Relaxed structures: R-3 CaSnF6(01-12) on Pnna BiTaO4(010)

1 cell of CaSnF6(01-12) on 1 of BiTaO4(010), with [2-1-10] along [001]; the film is strained by −4.1% and −4.3% in the plane and +0.4% along its normal. The learned potential PET-MAD placed the film on the substrate, for up to three pairs of terminations. DFT then relaxed up to 6 Å on each side of the interface, with the rest of the substrate held and the rest of the film rigid, and the same atoms of each slab alone.

The interface (8 Bi, 5 Ca, 30 F, 32 O, 5 Sn and 8 Ta atoms), relaxed in r2SCAN+rVV10:
88
Lattice="4.963 0 0 0 5.6338 0 0 0 57.6" pbc="T T F"
Bi 3.577 4.12 6.9
O 4.352 2.3 7.484
O 0.301 4.998 7.626
O 2.445 0.697 8.732
O 2.577 3.676 8.708
Ta 3.711 1.939 9.285
Ta 1.134 4.866 9.369
O 4.94 0.692 10.048
O 0.056 3.455 9.999
O 2.872 2.343 11.052
O 2.021 5.131 11.152
Bi 1.36 1.409 12.249
Bi 3.603 4.225 12.249
O 2.92 0.492 13.392
O 2.043 3.309 13.392
O 0.035 2.023 14.543
O 4.928 4.84 14.543
Ta 3.722 0.765 15.188
Ta 1.241 3.582 15.188
O 2.446 2.023 15.833
O 2.517 4.84 15.833
O 4.525 0.492 16.983
O 0.438 3.309 16.983
Bi 1.121 1.409 18.127
Bi 3.842 4.225 18.127
O 4.525 2.325 19.27
O 0.438 5.142 19.27
O 2.446 0.793 20.421
O 2.517 3.61 20.421
Ta 3.722 2.052 21.066
Ta 1.241 4.869 21.066
O 0.035 0.793 21.711
O 4.928 3.61 21.711
O 2.92 2.325 22.861
O 2.043 5.142 22.861
Bi 1.36 1.409 24.005
Bi 3.603 4.225 24.005
O 2.943 0.495 25.112
O 2.092 3.315 25.232
O 0.087 1.989 26.298
O 4.805 4.704 26.287
Ta 3.844 0.69 26.891
Ta 1.25 3.614 27.037
O 2.529 2.027 27.536
O 2.29 5.082 27.63
O 4.608 0.487 28.654
O 0.671 3.147 28.808
Bi 1.467 1.232 29.245
F 4.753 1.856 31.495
F 2.215 2.276 32.5
F 3.153 5.295 32.461
Sn 3.851 1.395 33.132
Ca 1.327 4.165 33.115
F 0.476 0.431 33.784
F 4.474 3.125 33.865
F 3.012 1.026 34.876
F 1.965 3.878 35.244
F 0.53 1.792 36.389
F 4.501 4.425 36.394
Ca 3.644 0.723 37.019
Sn 1.163 3.538 37.018
F 2.784 2.64 37.666
F 1.846 5.255 37.67
F 0.371 3.216 38.799
F 4.436 0.401 39.116
F 2.031 0.989 40.244
F 2.958 4 40.244
Sn 3.644 0.081 40.897
Ca 1.162 2.9 40.898
F 4.327 1.798 41.549
F 0.302 4.816 41.546
F 2.853 5.393 42.678
F 1.955 2.577 42.996
F 0.476 0.543 44.124
F 4.513 3.166 44.124
Sn 1.163 2.258 44.777
Ca 3.644 5.076 44.778
F 2.781 1.369 45.42
F 1.798 4.002 45.416
F 0.316 1.929 46.529
F 4.232 4.767 46.959
F 2.791 2.663 47.997
F 1.835 5.369 48.044
Ca 0.931 1.63 48.63
Sn 3.415 4.402 48.731
F 0.107 3.518 49.321
F 4.115 0.512 49.388
F 2.546 3.981 50.39

The strained slab of R-3 CaSnF6(01-12) alone (5 Ca, 30 F and 5 Sn atoms), relaxed in r2SCAN+rVV10:
40
Lattice="4.963 0 0 0 5.6338 0 0 0 32" pbc="T T F"
F 4.8 1.773 6.524
F 3.237 5.226 7.514
F 2.279 2.212 7.599
Sn 3.935 1.333 8.177
Ca 1.454 4.107 8.265
F 0.556 0.371 8.848
F 4.558 3.066 8.914
F 3.117 0.948 9.938
F 2.064 3.808 10.37
F 0.59 1.725 11.485
F 4.57 4.362 11.48
Ca 3.701 0.654 12.12
Sn 1.22 3.469 12.119
F 2.841 2.571 12.767
F 1.904 5.186 12.77
F 0.429 3.147 13.9
F 4.494 0.331 14.217
F 2.089 0.92 15.345
F 3.015 3.931 15.345
Sn 3.702 0.012 15.998
Ca 1.22 2.83 15.999
F 0.36 4.747 16.646
F 4.385 1.729 16.65
F 2.91 5.324 17.779
F 2.012 2.508 18.097
F 0.534 0.474 19.225
F 4.57 3.097 19.225
Sn 1.22 2.189 19.878
Ca 3.701 5.007 19.879
F 2.839 1.3 20.521
F 1.856 3.933 20.517
F 0.374 1.86 21.63
F 4.29 4.698 22.06
F 2.849 2.593 23.098
F 1.892 5.299 23.145
Ca 0.989 1.561 23.731
Sn 3.473 4.333 23.831
F 0.165 3.449 24.422
F 4.173 0.443 24.489
F 2.603 3.911 25.491
